Relaxed structures from a DFT study of C on Si's site at the 90° Shockley partial in Si (Fd-3m)

They can include metastable forms and reference structures, such as a clean host or a free molecule. Learned potentials proposed many of the starting structures, and made any amorphous part.

The defect in the dipole's cell (CSi575), relaxed in r2SCAN:
576
Lattice="18.8433 -18.9121 -0.0004 21.0148 18.9121 -0.0003 0 0 15.3992" pbc="T T T"
Si 23.083 -12.99 0.045
Si 18.67 -12.201 0.042
Si 25.255 -12.154 0.035
Si 11.93 -9.852 0.035
Si 14.17 -9.049 0.001
Si 9.706 -5.793 0.049
Si 30.718 5.791 0.049
Si 26.262 9.029 0.011
Si 28.495 9.845 0.038
Si 15.161 12.181 0.039
Si 21.752 12.21 0.042
Si 17.338 13.005 0.045
Si 21.006 -16.153 0.105
Si 16.553 -15.348 0.097
Si 16.455 -12.989 0.051
Si 7.476 -6.665 0.056
Si 9.697 -3.375 0.069
Si 5.067 -2.751 0.112
Si 31.741 -2.823 0.15
Si 35.356 2.759 0.111
Si 8.648 2.897 0.127
Si 30.731 3.378 0.07
Si 4.34 3.568 0.103
Si 32.949 6.661 0.054
Si 23.97 12.993 0.051
Si 17.236 15.356 0.104
Si 23.87 15.354 0.097
Si 19.415 16.161 0.106
Si 37.949 -0.392 0.195
Si 2.479 0.401 0.198
Si 4.738 -0.394 0.263
Si 35.696 0.407 0.26
Si 9.092 0.618 0.533
Si 31.228 -0.556 0.607
Si 11.364 0.63 1.421
Si 28.861 -0.511 1.736
Si 15.754 -0.393 1.686
Si 18.02 0.397 1.749
Si 24.782 0.403 1.725
Si 26.364 -5.924 1.844
Si 26.428 -3.588 1.811
Si 13.152 -3.475 1.823
Si 19.916 -3.536 1.827
Si 28.62 -2.848 1.839
Si 15.454 -2.74 1.815
Si 22.157 -2.729 1.818
Si 22.489 -0.388 1.78
Si 18.289 2.747 1.811
Si 24.968 2.749 1.803
Si 11.777 2.913 1.781
Si 27.274 3.404 1.837
Si 13.991 3.602 1.798
Si 20.525 3.551 1.822
Si 14.051 5.942 1.839
Si 15.295 -9.839 1.931
Si 21.946 -9.843 1.916
Si 28.518 -9.793 1.861
Si 17.528 -9.052 1.918
Si 24.141 -9.035 1.906
Si 30.731 -6.772 1.858
Si 17.565 -6.688 1.875
Si 24.162 -6.691 1.864
Si 13.085 -5.858 1.879
Si 19.8 -5.895 1.866
Si 27.351 5.805 1.906
Si 20.63 5.91 1.863
Si 16.257 6.709 1.862
Si 22.864 6.697 1.873
Si 9.685 6.802 1.857
Si 16.277 9.054 1.905
Si 22.898 9.06 1.917
Si 11.899 9.822 1.861
Si 25.132 9.836 1.931
Si 18.475 9.856 1.916
Si 17.693 -16.143 2.029
Si 19.891 -15.35 2.022
Si 13.091 -13.02 1.984
Si 19.785 -12.993 1.972
Si 15.317 -12.209 1.971
Si 21.983 -12.197 1.964
Si 10.811 -9.037 1.962
Si 10.827 -6.629 1.962
Si 32.907 -5.959 1.965
Si 6.319 -5.892 1.985
Si 32.838 -3.623 2.042
Si 6.245 -3.518 2.024
Si 34.98 -2.758 2.038
Si 8.466 -2.651 2.031
Si 31.962 2.656 2.032
Si 5.438 2.768 2.039
Si 34.181 3.524 2.025
Si 7.567 3.661 2.04
Si 7.507 5.994 1.966
Si 29.594 6.605 1.967
Si 29.608 9.016 1.964
Si 18.438 12.21 1.963
Si 25.107 12.21 1.97
Si 20.637 13.002 1.973
Si 20.531 15.358 2.023
Si 22.73 16.149 2.029
Si 1.408 -0.402 2.118
Si 39.013 0.409 2.118
Si 34.635 -0.412 2.203
Si 5.805 0.42 2.212
Si 8.087 -0.312 2.392
Si 32.368 0.331 2.39
Si 12.38 -0.303 3.416
C 28.012 0.305 3.469
Si 26.062 -0.293 3.577
Si 14.676 0.409 3.586
Si 29.64 -3.751 3.746
Si 16.555 -3.54 3.746
Si 23.254 -3.482 3.741
Si 18.819 -2.749 3.743
Si 25.494 -2.655 3.717
Si 12.027 -2.646 3.739
Si 19.099 -0.398 3.679
Si 21.361 0.409 3.678
Si 28.309 2.306 3.688
Si 14.999 2.754 3.715
Si 21.615 2.761 3.742
Si 17.222 3.543 3.739
Si 23.877 3.542 3.745
Si 10.774 3.76 3.732
Si 18.644 -9.835 3.847
Si 25.224 -9.824 3.835
Si 20.861 -9.035 3.836
Si 27.42 -9.05 3.79
Si 14.194 -6.678 3.808
Si 20.903 -6.671 3.794
Si 27.421 -6.731 3.77
Si 29.638 -6.054 3.777
Si 16.451 -5.905 3.793
Si 23.122 -5.853 3.783
Si 17.322 5.9 3.782
Si 23.97 5.904 3.792
Si 10.779 6.066 3.77
Si 12.996 6.749 3.768
Si 19.538 6.701 3.793
Si 26.228 6.658 3.808
Si 12.997 9.071 3.789
Si 19.569 9.059 3.836
Si 15.194 9.846 3.833
Si 21.785 9.849 3.847
Si 16.555 -15.349 3.946
Si 16.457 -12.988 3.9
Si 23.082 -12.992 3.895
Si 18.673 -12.198 3.891
Si 25.254 -12.158 3.885
Si 11.915 -9.88 3.884
Si 14.158 -9.064 3.85
Si 7.475 -6.663 3.904
Si 9.706 -5.792 3.898
Si 9.697 -3.374 3.919
Si 30.653 3.253 3.907
Si 30.681 5.714 3.894
Si 32.921 6.619 3.901
Si 26.258 9.042 3.85
Si 28.494 9.848 3.884
Si 15.162 12.181 3.883
Si 21.752 12.21 3.892
Si 17.339 13.003 3.894
Si 23.969 12.992 3.901
Si 23.87 15.354 3.947
Si 21.006 -16.153 3.956
Si 31.754 -2.864 3.979
Si 5.066 -2.751 3.962
Si 2.479 0.401 4.049
Si 35.358 2.756 3.961
Si 8.648 2.897 3.978
Si 4.339 3.567 3.954
Si 17.238 15.355 3.952
Si 19.415 16.161 3.956
Si 4.738 -0.395 4.114
Si 37.939 -0.394 4.05
Si 35.679 0.4 4.116
Si 31.278 -0.576 4.332
Si 9.092 0.618 4.383
Si 28.932 -0.477 5.004
Si 11.364 0.63 5.271
Si 15.754 -0.393 5.536
Si 24.768 0.403 5.491
Si 26.44 -3.575 5.642
Si 28.621 -2.797 5.58
Si 22.477 -0.385 5.57
Si 18.02 0.397 5.596
Si 11.778 2.913 5.631
Si 27.289 3.386 5.621
Si 13.991 3.602 5.648
Si 28.519 -9.795 5.713
Si 30.734 -6.781 5.71
Si 17.563 -6.69 5.722
Si 24.169 -6.685 5.711
Si 13.084 -5.858 5.728
Si 19.798 -5.895 5.711
Si 26.372 -5.914 5.687
Si 13.152 -3.475 5.671
Si 19.914 -3.536 5.668
Si 15.454 -2.74 5.665
Si 22.154 -2.726 5.655
Si 18.289 2.748 5.66
Si 24.975 2.744 5.668
Si 20.525 3.551 5.671
Si 27.35 5.796 5.696
Si 14.051 5.942 5.689
Si 20.63 5.91 5.713
Si 16.257 6.71 5.711
Si 22.864 6.697 5.722
Si 9.685 6.801 5.708
Si 11.901 9.815 5.715
Si 13.083 -13.029 5.831
Si 19.786 -12.993 5.822
Si 15.311 -12.215 5.817
Si 21.984 -12.196 5.813
Si 15.292 -9.843 5.779
Si 21.949 -9.84 5.765
Si 17.525 -9.055 5.765
Si 10.81 -9.039 5.807
Si 24.144 -9.031 5.753
Si 10.827 -6.63 5.809
Si 32.91 -5.969 5.813
Si 6.318 -5.892 5.834
Si 7.507 5.993 5.817
Si 29.592 6.599 5.8
Si 29.608 9.012 5.804
Si 16.277 9.055 5.754
Si 22.897 9.06 5.766
Si 25.132 9.837 5.778
Si 18.475 9.856 5.766
Si 18.437 12.21 5.814
Si 25.107 12.21 5.82
Si 20.636 13.002 5.823
Si 17.693 -16.143 5.879
Si 19.891 -15.349 5.872
Si 32.848 -3.636 5.886
Si 6.244 -3.518 5.874
Si 34.982 -2.761 5.886
Si 8.466 -2.651 5.88
Si 31.94 2.635 5.869
Si 5.438 2.767 5.889
Si 34.165 3.512 5.866
Si 7.567 3.66 5.891
Si 20.53 15.358 5.873
Si 22.729 16.149 5.88
Si 1.407 -0.403 5.968
Si 34.583 -0.421 6.05
Si 39.012 0.408 5.967
Si 5.805 0.42 6.063
Si 8.087 -0.312 6.243
Si 32.286 0.302 6.231
Si 28.05 0.323 7.194
Si 12.38 -0.303 7.266
Si 25.765 -0.388 7.433
Si 14.676 0.41 7.436
Si 29.635 -3.678 7.542
Si 19.114 -0.397 7.519
Si 21.383 0.407 7.511
Si 27.424 -9.038 7.638
Si 20.887 -6.687 7.642
Si 27.427 -6.716 7.616
Si 29.634 -5.998 7.6
Si 16.456 -5.9 7.641
Si 23.101 -5.881 7.63
Si 16.561 -3.536 7.594
Si 23.21 -3.524 7.587
Si 18.825 -2.746 7.589
Si 25.432 -2.731 7.56
Si 12.028 -2.647 7.588
Si 28.394 2.649 7.583
Si 14.999 2.755 7.566
Si 21.614 2.759 7.591
Si 17.222 3.544 7.589
Si 23.872 3.545 7.596
Si 10.774 3.76 7.583
Si 17.322 5.902 7.633
Si 23.973 5.905 7.64
Si 10.779 6.066 7.621
Si 26.237 6.636 7.636
Si 12.997 6.746 7.621
Si 19.538 6.701 7.643
Si 12.998 9.068 7.642
Si 16.451 -12.992 7.748
Si 23.083 -12.99 7.744
Si 18.668 -12.203 7.74
Si 25.256 -12.153 7.734
Si 11.929 -9.854 7.732
Si 18.637 -9.842 7.696
Si 25.227 -9.818 7.683
Si 14.168 -9.05 7.699
Si 20.852 -9.046 7.684
Si 14.2 -6.668 7.657
Si 9.706 -5.794 7.746
Si 30.716 5.786 7.744
Si 26.262 9.028 7.688
Si 19.568 9.06 7.687
Si 15.195 9.844 7.685
Si 21.785 9.85 7.697
Si 28.495 9.843 7.728
Si 15.162 12.179 7.735
Si 21.751 12.21 7.742
Si 17.338 13.004 7.746
Si 21.006 -16.153 7.806
Si 16.547 -15.352 7.793
Si 7.476 -6.666 7.751
Si 9.697 -3.375 7.768
Si 31.778 -2.877 7.832
Si 5.065 -2.752 7.812
Si 35.347 2.754 7.806
Si 8.649 2.897 7.828
Si 30.723 3.372 7.761
Si 4.34 3.568 7.803
Si 32.945 6.658 7.75
Si 23.968 12.992 7.751
Si 17.236 15.356 7.805
Si 23.868 15.354 7.797
Si 19.413 16.162 7.805
Si 37.926 -0.394 7.891
Si 2.477 0.4 7.899
Si 4.737 -0.395 7.964
Si 35.659 0.397 7.953
Si 31.327 -0.606 8.245
Si 9.094 0.618 8.233
Si 29.053 -0.609 9.086
Si 11.367 0.63 9.122
Si 15.759 -0.393 9.382
Si 22.43 -0.384 9.447
Si 18.027 0.397 9.44
Si 24.692 0.407 9.386
Si 30.725 -6.754 9.544
Si 26.369 -5.918 9.537
Si 26.432 -3.58 9.495
Si 13.155 -3.472 9.521
Si 19.907 -3.538 9.52
Si 28.642 -2.884 9.471
Si 15.457 -2.738 9.513
Si 22.144 -2.732 9.509
Si 18.289 2.747 9.509
Si 24.976 2.752 9.514
Si 11.778 2.913 9.482
Si 20.525 3.549 9.52
Si 27.276 3.48 9.516
Si 13.992 3.603 9.501
Si 14.051 5.944 9.543
Si 15.294 -9.839 9.629
Si 21.946 -9.843 9.615
Si 28.518 -9.79 9.561
Si 17.526 -9.054 9.616
Si 24.142 -9.034 9.603
Si 17.562 -6.69 9.572
Si 24.164 -6.69 9.56
Si 13.088 -5.854 9.577
Si 19.795 -5.897 9.562
Si 20.633 5.909 9.561
Si 27.34 5.856 9.576
Si 16.257 6.712 9.564
Si 22.867 6.698 9.57
Si 9.685 6.805 9.557
Si 16.275 9.058 9.608
Si 22.899 9.06 9.615
Si 11.896 9.836 9.555
Si 25.136 9.83 9.622
Si 18.474 9.857 9.618
Si 17.688 -16.144 9.727
Si 19.887 -15.351 9.721
Si 13.09 -13.018 9.682
Si 19.783 -12.994 9.671
Si 15.316 -12.21 9.668
Si 21.982 -12.198 9.662
Si 10.815 -9.028 9.658
Si 10.829 -6.623 9.66
Si 32.911 -5.973 9.668
Si 6.32 -5.894 9.682
Si 32.851 -3.644 9.746
Si 6.245 -3.519 9.722
Si 34.98 -2.754 9.74
Si 8.467 -2.652 9.73
Si 31.955 2.661 9.727
Si 5.439 2.768 9.739
Si 34.176 3.523 9.721
Si 7.568 3.662 9.74
Si 7.508 5.995 9.665
Si 29.597 6.624 9.657
Si 29.611 9.028 9.658
Si 18.435 12.211 9.666
Si 25.109 12.205 9.665
Si 20.635 13.003 9.674
Si 20.527 15.359 9.725
Si 22.727 16.147 9.731
Si 1.4 -0.404 9.815
Si 38.999 0.406 9.814
Si 34.609 -0.409 9.915
Si 5.806 0.42 9.911
Si 8.088 -0.313 10.091
Si 32.33 0.328 10.105
Si 12.387 -0.303 11.117
Si 28.06 0.318 11.136
Si 25.767 -0.394 11.287
Si 14.686 0.407 11.288
Si 29.645 -3.728 11.429
Si 16.558 -3.536 11.446
Si 23.206 -3.527 11.438
Si 18.821 -2.748 11.442
Si 25.427 -2.735 11.413
Si 12.031 -2.645 11.439
Si 19.094 -0.397 11.379
Si 21.349 0.41 11.379
Si 28.401 2.658 11.434
Si 15.001 2.753 11.415
Si 21.612 2.761 11.442
Si 17.223 3.541 11.439
Si 23.873 3.549 11.444
Si 10.774 3.763 11.432
Si 18.638 -9.841 11.546
Si 25.225 -9.821 11.533
Si 14.17 -9.048 11.55
Si 20.853 -9.047 11.535
Si 27.42 -9.042 11.488
Si 14.201 -6.666 11.507
Si 20.886 -6.688 11.492
Si 27.423 -6.721 11.468
Si 29.639 -6.034 11.47
Si 16.455 -5.9 11.493
Si 23.1 -5.884 11.481
Si 17.325 5.9 11.482
Si 23.972 5.91 11.492
Si 10.778 6.069 11.47
Si 19.541 6.699 11.493
Si 26.228 6.67 11.507
Si 12.993 6.761 11.469
Si 12.99 9.088 11.49
Si 19.571 9.058 11.536
Si 15.191 9.849 11.539
Si 21.787 9.849 11.546
Si 16.552 -15.35 11.645
Si 16.454 -12.99 11.6
Si 23.082 -12.991 11.593
Si 18.669 -12.202 11.59
Si 25.254 -12.156 11.584
Si 11.931 -9.85 11.583
Si 7.477 -6.66 11.603
Si 9.708 -5.79 11.597
Si 9.699 -3.372 11.618
Si 30.728 3.383 11.617
Si 30.719 5.796 11.596
Si 32.949 6.664 11.602
Si 26.257 9.049 11.55
Si 28.496 9.853 11.583
Si 15.157 12.185 11.595
Si 21.753 12.209 11.591
Si 17.334 13.008 11.598
Si 23.972 12.986 11.6
Si 23.871 15.349 11.646
Si 21.004 -16.153 11.654
Si 31.772 -2.874 11.683
Si 5.067 -2.753 11.661
Si 2.478 0.401 11.744
Si 35.354 2.758 11.66
Si 8.649 2.898 11.677
Si 4.338 3.568 11.652
Si 17.229 15.36 11.659
Si 19.41 16.162 11.659
Si 4.737 -0.395 11.811
Si 37.933 -0.393 11.752
Si 35.671 0.402 11.821
Si 31.33 -0.6 12.107
Si 9.094 0.619 12.082
Si 29.07 -0.611 13.025
Si 11.367 0.63 12.969
Si 15.762 -0.393 13.242
Si 24.688 0.407 13.232
Si 26.427 -3.581 13.349
Si 28.637 -2.889 13.333
Si 22.429 -0.384 13.298
Si 18.031 0.395 13.307
Si 11.778 2.913 13.33
Si 13.992 3.604 13.346
Si 28.517 -9.789 13.412
Si 30.721 -6.751 13.423
Si 17.562 -6.69 13.423
Si 24.163 -6.691 13.411
Si 13.088 -5.854 13.429
Si 19.795 -5.898 13.413
Si 26.367 -5.919 13.389
Si 13.155 -3.472 13.372
Si 19.907 -3.538 13.372
Si 15.458 -2.738 13.367
Si 22.144 -2.733 13.361
Si 18.289 2.747 13.361
Si 24.975 2.751 13.361
Si 20.524 3.549 13.372
Si 27.276 3.476 13.367
Si 14.05 5.945 13.386
Si 20.633 5.908 13.414
Si 27.342 5.854 13.429
Si 16.258 6.709 13.411
Si 22.866 6.699 13.424
Si 9.685 6.805 13.407
Si 11.894 9.838 13.42
Si 13.09 -13.018 13.533
Si 19.785 -12.993 13.522
Si 15.317 -12.21 13.519
Si 21.983 -12.197 13.512
Si 15.295 -9.838 13.48
Si 21.946 -9.843 13.465
Si 17.526 -9.053 13.466
Si 10.815 -9.027 13.51
Si 24.141 -9.035 13.454
Si 10.83 -6.622 13.511
Si 32.903 -5.955 13.528
Si 6.32 -5.893 13.535
Si 7.507 5.995 13.516
Si 29.598 6.625 13.511
Si 29.611 9.03 13.51
Si 16.277 9.055 13.455
Si 22.899 9.061 13.467
Si 25.135 9.83 13.487
Si 18.475 9.856 13.465
Si 18.437 12.21 13.513
Si 25.109 12.205 13.523
Si 20.637 13.002 13.522
Si 17.693 -16.142 13.578
Si 19.89 -15.349 13.572
Si 32.833 -3.619 13.612
Si 6.246 -3.519 13.573
Si 8.467 -2.651 13.58
Si 34.972 -2.749 13.597
Si 31.955 2.657 13.579
Si 5.438 2.768 13.587
Si 34.177 3.522 13.572
Si 7.567 3.662 13.589
Si 20.53 15.358 13.573
Si 22.73 16.147 13.578
Si 1.411 -0.403 13.664
Si 39.017 0.41 13.663
Si 34.599 -0.404 13.778
Si 5.804 0.42 13.76
Si 8.087 -0.312 13.94
Si 32.306 0.323 13.989
Si 12.38 -0.303 14.966
Si 25.766 -0.39 15.132
Si 28.055 0.312 15.083
Si 14.676 0.409 15.136
Si 19.119 -0.398 15.242
Si 27.421 -9.04 15.34
Si 20.887 -6.687 15.343
Si 27.42 -6.718 15.321
Si 29.625 -6.001 15.341
Si 16.457 -5.899 15.344
Si 23.101 -5.882 15.332
Si 29.618 -3.682 15.314
Si 16.562 -3.536 15.298
Si 23.211 -3.526 15.291
Si 18.827 -2.747 15.297
Si 25.432 -2.734 15.272
Si 12.028 -2.647 15.289
Si 21.391 0.405 15.252
Si 28.399 2.656 15.285
Si 14.999 2.755 15.264
Si 21.613 2.759 15.293
Si 17.222 3.543 15.289
Si 23.867 3.547 15.288
Si 10.774 3.76 15.281
Si 17.323 5.9 15.331
Si 23.973 5.906 15.344
Si 10.778 6.066 15.319
Si 12.996 6.749 15.317
Si 19.538 6.701 15.342
Si 12.997 9.071 15.338
Si 18.638 -9.84 15.397
Si 25.225 -9.819 15.385
Si 20.853 -9.046 15.386
Si 14.202 -6.667 15.358
Si 26.237 6.637 15.375
Si 19.569 9.059 15.385
Si 15.194 9.845 15.385
Si 21.785 9.849 15.397
